Relaxed surfaces of Pb3O5 (Cmce)

Miller indices refer to the conventional cell with roughly a = 8.0 Å, b = 23.0 Å, c = 11.1 Å. A slab's termination, or an adsorbate's site, needn't be the most stable one. Unless it was free, the lattice is the bulk crystal's, which may come from another functional.

A (010) slab (40 O and 24 Pb atoms), relaxed in RPBE with the first 48 atoms held:
64
Lattice="8.1183 0 0 0 11.1694 0 0 0 26.5938" pbc="T T F"
O 4.059 7.976 5.237
O 0 8.778 5.237
Pb 2.03 8.377 6.052
Pb 6.089 8.377 6.052
O 1.728 6.668 7.275
O 6.39 6.668 7.275
O 2.331 10.086 7.275
O 5.787 10.086 7.275
Pb 4.059 0.083 8.106
Pb 0 5.502 8.106
Pb 0 0.344 8.314
Pb 4.059 5.24 8.314
O 2.344 1.372 8.497
O 5.775 1.372 8.497
O 1.716 4.213 8.497
O 6.403 4.213 8.497
O 0 6.426 10.003
O 4.059 10.328 10.003
Pb 2.03 2.792 10.156
Pb 6.089 2.792 10.156
Pb 2.03 8.377 10.25
Pb 6.089 8.377 10.25
O 0 1.812 10.266
O 4.059 3.772 10.266
O 4.059 6.784 10.318
O 0 9.97 10.318
O 2.327 1.385 11.813
O 5.791 1.385 11.813
O 1.732 4.2 11.813
O 6.386 4.2 11.813
Pb 0 0 12.047
Pb 4.059 0 12.047
Pb 0 5.585 12.047
Pb 4.059 5.585 12.047
O 1.732 6.97 12.281
O 6.386 6.97 12.281
O 2.327 9.784 12.281
O 5.791 9.784 12.281
O 0 1.199 13.776
Pb 2.03 2.792 13.844
Pb 6.089 2.792 13.844
O 4.059 4.385 13.776
O 4.059 7.397 13.828
O 0 9.357 13.828
Pb 2.03 8.377 13.937
Pb 6.089 8.377 13.937
O 4.059 0.841 14.091
O 0 4.744 14.091
O 1.711 6.962 15.597
O 6.407 6.962 15.599
O 2.347 9.794 15.6
O 5.769 9.793 15.598
Pb 4.057 5.931 15.782
Pb 0.001 10.825 15.781
Pb 0 5.669 15.988
Pb 4.059 11.088 15.988
O 2.332 1.095 16.807
O 5.785 1.092 16.81
O 1.728 4.506 16.821
O 6.391 4.502 16.819
Pb 2.031 2.795 18.042
Pb 6.089 2.794 18.043
O 0.001 2.394 18.855
O 4.06 3.189 18.859
